Relaxed structures: Fm-3m Al(111) on P63/mmc Ti2AlN(0001)

13 cells of Al(111) on 12 of Ti2AlN(0001), with [13-4] along [1-100]; the film is strained by +1.6% and +1.6% in the plane and −1.1% along its normal. The learned potential PET-MAD placed the film on the substrate, for up to three pairs of terminations. DFT then relaxed up to 6 Å on each side of the interface, with the rest of the substrate held and the rest of the film rigid, and the same atoms of each slab alone.

The interface (Al102N24Ti48), relaxed in r2SCAN+rVV10:
174
Lattice="0 10.3062 0 -8.9254 -5.1531 0 0 0 38.4" pbc="T T F"
Al -8.924 -3.438 6.739
Al -7.437 -0.862 6.739
Al -4.462 -0.862 6.739
Al -8.924 1.715 6.739
Al -5.949 1.715 6.739
Al -2.974 1.715 6.739
Al -7.437 4.291 6.739
Al -4.462 4.291 6.739
Al -1.486 4.291 6.739
Al -5.949 6.868 6.739
Al -2.974 6.868 6.739
Al -1.486 9.444 6.739
Ti -7.438 -4.295 8.967
Ti -5.95 -1.719 8.967
Ti -2.975 -1.719 8.967
Ti -7.438 0.858 8.967
Ti -4.463 0.858 8.967
Ti -1.488 0.858 8.967
Ti -5.95 3.434 8.967
Ti -2.975 3.434 8.967
Ti 0 3.434 8.967
Ti -4.463 6.011 8.967
Ti -1.488 6.011 8.967
Ti 0 8.588 8.967
N -7.439 -2.576 10.138
N -4.464 -2.576 10.138
N -5.951 0.001 10.138
N -2.976 0.001 10.138
N -0.001 0.001 10.138
N -7.439 2.577 10.138
N -4.464 2.577 10.138
N -1.489 2.577 10.138
N -5.951 5.154 10.138
N -2.976 5.154 10.138
N -0.001 5.154 10.138
N -1.489 7.73 10.138
Ti -5.951 -3.435 11.3
Ti -7.439 -0.859 11.3
Ti -4.464 -0.859 11.3
Ti -1.488 -0.859 11.3
Ti -5.951 1.718 11.3
Ti -2.976 1.718 11.3
Ti -0.001 1.718 11.3
Ti -7.439 4.294 11.3
Ti -4.464 4.294 11.3
Ti -1.488 4.294 11.3
Ti -2.976 6.871 11.3
Ti -0.001 6.871 11.3
Al -7.438 -4.294 13.506
Al -5.95 -1.718 13.506
Al -2.975 -1.718 13.506
Al -7.438 0.859 13.506
Al -4.463 0.859 13.506
Al -1.488 0.859 13.506
Al -5.95 3.435 13.506
Al -2.975 3.435 13.506
Al 0 3.435 13.506
Al -4.463 6.012 13.506
Al -1.488 6.012 13.506
Al 0 8.588 13.506
Ti -5.949 -3.432 15.749
Ti -7.421 -0.863 15.745
Ti -8.912 1.713 15.737
Ti -5.949 1.731 15.736
Ti -2.974 1.726 15.727
Ti -0.006 1.711 15.726
Ti -7.446 4.284 15.736
Ti -4.462 4.31 15.742
Ti -1.478 4.292 15.726
Ti -2.976 6.867 15.749
Ti -1.5 9.435 15.744
Ti -4.458 -0.859 15.751
N -7.428 -2.585 16.904
N -4.461 -2.575 16.895
N -8.886 -0.011 16.9
N -5.921 -0.008 16.901
N -2.983 -0.003 16.904
N -7.433 2.576 16.926
N -4.465 2.613 16.896
N -1.485 2.576 16.887
N -5.954 5.18 16.898
N -2.969 5.164 16.903
N -1.506 7.709 16.9
N -0.027 10.278 16.897
Ti -7.501 -4.314 18.032
Ti -4.441 0.924 18.04
Ti -1.438 5.969 18.037
Ti -8.914 -1.74 18.062
Ti -5.928 -1.735 18.121
Ti -3.004 -1.729 18.122
Ti -7.361 0.835 18.08
Ti -1.51 0.861 18.064
Ti -5.958 3.511 18.076
Ti -2.957 3.461 18.064
Ti -4.462 6.046 18.115
Ti -0.057 8.537 18.077
Al -7.471 -1.147 20.315
Al -1.743 -0.679 20.312
Al -8.545 1.489 20.324
Al -0.102 1.636 20.279
Al -3.002 1.853 20.289
Al -5.91 2.172 20.327
Al -7.837 4.114 20.31
Al -1.364 4.257 20.285
Al -4.189 4.44 20.312
Al -4.917 -0.176 20.363
Al -6.327 6.152 20.357
Al -2.146 6.927 20.37
Al -4.459 7.723 20.451
Al -8.815 -2.153 22.641
Al -1.914 0.955 22.639
Al -2.676 3.719 22.636
Al -6.071 -2.946 22.72
Al -3.961 -1.016 22.712
Al -6.726 -0.146 22.668
Al -4.652 1.746 22.67
Al -7.43 2.576 22.656
Al -5.427 4.527 22.672
Al -8.12 5.389 22.662
Al -0.617 5.71 22.656
Al -3.366 6.483 22.71
Al -1.231 8.469 22.669
Al -7.675 -3.395 24.938
Al -5.615 -1.413 24.938
Al -8.361 -0.62 24.938
Al -0.809 -0.224 24.938
Al -3.556 0.569 24.938
Al -6.302 1.362 24.938
Al -1.496 2.551 24.938
Al -4.242 3.344 24.938
Al -6.988 4.137 24.938
Al -2.182 5.326 24.938
Al -4.929 6.119 24.938
Al -0.123 7.308 24.938
Al -2.869 8.101 24.938
Al -7.217 -1.809 27.209
Al -2.411 -0.62 27.209
Al -5.158 0.173 27.209
Al -7.904 0.966 27.209
Al -0.352 1.362 27.209
Al -3.098 2.155 27.209
Al -5.844 2.948 27.209
Al -8.59 3.74 27.209
Al -1.038 4.137 27.209
Al -3.784 4.93 27.209
Al -6.531 5.722 27.209
Al -1.725 6.912 27.209
Al -4.471 7.704 27.209
Al -6.072 -3 29.477
Al -8.818 -2.207 29.477
Al -4.012 -1.018 29.477
Al -6.759 -0.225 29.477
Al -1.953 0.964 29.477
Al -4.699 1.757 29.477
Al -7.445 2.549 29.477
Al -2.639 3.739 29.477
Al -5.386 4.531 29.477
Al -8.132 5.324 29.477
Al -0.58 5.72 29.477
Al -3.326 6.513 29.477
Al -1.266 8.495 29.477
Al -7.679 -3.396 31.772
Al -5.62 -1.414 31.772
Al -8.366 -0.621 31.772
Al -0.814 -0.225 31.772
Al -3.56 0.568 31.772
Al -6.306 1.36 31.772
Al -1.5 2.55 31.772
Al -4.247 3.342 31.772
Al -6.993 4.135 31.772
Al -2.187 5.324 31.772
Al -4.933 6.117 31.772
Al -0.127 7.306 31.772
Al -2.873 8.099 31.772

The strained slab of Fm-3m Al(111) alone (Al78), relaxed in r2SCAN+rVV10:
78
Lattice="0 10.3062 0 -8.9254 -5.1531 0 0 0 25.6" pbc="T T F"
Al -4.462 -2.569 7.088
Al -7.208 -1.776 7.088
Al -2.402 -0.587 7.088
Al -5.148 0.206 7.088
Al -7.895 0.999 7.088
Al -0.343 1.395 7.088
Al -3.089 2.188 7.088
Al -5.835 2.981 7.088
Al -8.581 3.774 7.088
Al -1.029 4.17 7.088
Al -3.775 4.963 7.088
Al -6.522 5.756 7.088
Al -1.716 6.945 7.088
Al -6.055 -2.967 9.405
Al -8.801 -2.174 9.405
Al -3.995 -0.985 9.405
Al -6.741 -0.192 9.405
Al -1.935 0.997 9.405
Al -4.682 1.79 9.405
Al -7.428 2.583 9.405
Al -2.622 3.772 9.405
Al -5.368 4.565 9.405
Al -8.115 5.358 9.405
Al -0.562 5.754 9.405
Al -3.309 6.547 9.405
Al -1.249 8.529 9.405
Al -7.667 -3.358 11.665
Al -5.607 -1.376 11.665
Al -8.354 -0.583 11.665
Al -0.801 -0.187 11.665
Al -3.548 0.606 11.665
Al -6.294 1.399 11.665
Al -1.488 2.588 11.665
Al -4.234 3.38 11.665
Al -6.981 4.173 11.665
Al -2.175 5.362 11.665
Al -4.921 6.155 11.665
Al -0.115 7.344 11.665
Al -2.861 8.137 11.665
Al -4.463 -2.565 13.935
Al -7.21 -1.773 13.935
Al -2.404 -0.584 13.935
Al -5.15 0.209 13.935
Al -7.896 1.002 13.935
Al -0.344 1.398 13.935
Al -3.09 2.191 13.935
Al -5.836 2.984 13.935
Al -8.583 3.777 13.935
Al -1.03 4.173 13.935
Al -3.777 4.966 13.935
Al -6.523 5.759 13.935
Al -1.717 6.948 13.935
Al -6.064 -2.964 16.203
Al -8.811 -2.171 16.203
Al -4.005 -0.982 16.203
Al -6.751 -0.189 16.203
Al -1.945 1 16.203
Al -4.691 1.793 16.203
Al -7.438 2.586 16.203
Al -2.631 3.775 16.203
Al -5.378 4.568 16.203
Al -8.124 5.361 16.203
Al -0.572 5.757 16.203
Al -3.318 6.55 16.203
Al -1.258 8.532 16.203
Al -7.672 -3.36 18.498
Al -5.612 -1.378 18.498
Al -8.358 -0.585 18.498
Al -0.806 -0.189 18.498
Al -3.552 0.604 18.498
Al -6.299 1.397 18.498
Al -1.493 2.586 18.498
Al -4.239 3.379 18.498
Al -6.985 4.172 18.498
Al -2.179 5.361 18.498
Al -4.926 6.154 18.498
Al -0.119 7.343 18.498
Al -2.866 8.136 18.498
